Relaxed point defects in Th10Pt8Sn5 (P4/mbm)

Each is one defect in a periodic cell, named by the atoms that it adds and removes. Nearby atoms may have rearranged, and its site needn't be the most stable one. Unless it was free, the lattice is the bulk crystal's, which may come from another functional.

One interstitial H atom (HPt16Sn10Th20), relaxed in r2SCAN with the lattice free:
47
Lattice="7.8706 0.0157 0 7.8862 7.8862 0 15.7725 15.7725 18.9974" pbc="T T T"
Pt 8.865 2.965 1.926
Pt 6.843 4.987 1.926
Pt 10.782 6.904 1.915
Pt 12.812 8.933 1.915
Sn 11.789 3.983 1.951
Sn 15.732 7.926 1.951
Th 9.227 5.349 3.854
Th 13.158 6.557 3.861
Th 10.436 9.28 3.861
Th 14.367 10.488 3.854
Sn 15.732 7.926 5.791
Sn 19.675 11.87 5.791
Pt 6.84 4.99 5.864
Pt 10.782 6.904 5.883
Pt 12.812 8.933 5.883
Pt 16.754 10.848 5.864
Th 14.375 10.497 7.635
Th 17.105 13.227 7.635
Th 13.159 6.556 7.675
Th 10.434 9.281 7.675
H 11.797 7.919 9.492
Sn 15.732 7.926 9.492
Sn 19.675 11.87 9.492
Th 14.375 10.497 11.349
Th 17.105 13.227 11.349
Th 21.046 14.442 11.308
Th 18.321 17.167 11.308
Pt 14.726 12.876 13.119
Pt 18.669 14.79 13.1
Pt 20.698 16.82 13.1
Pt 24.641 18.734 13.119
Sn 19.675 11.87 13.192
Sn 23.618 15.813 13.192
Th 17.114 13.235 15.129
Th 21.044 14.444 15.123
Th 18.322 17.166 15.123
Th 22.253 18.374 15.129
Sn 23.618 15.813 17.032
Sn 27.562 19.756 17.032
Pt 18.668 14.79 17.068
Pt 20.698 16.82 17.068
Pt 24.637 18.737 17.057
Pt 22.615 20.759 17.057
Th 18.305 17.183 18.99
Th 22.248 18.369 18.99
Th 25.005 21.127 18.99
Th 28.948 22.313 18.99
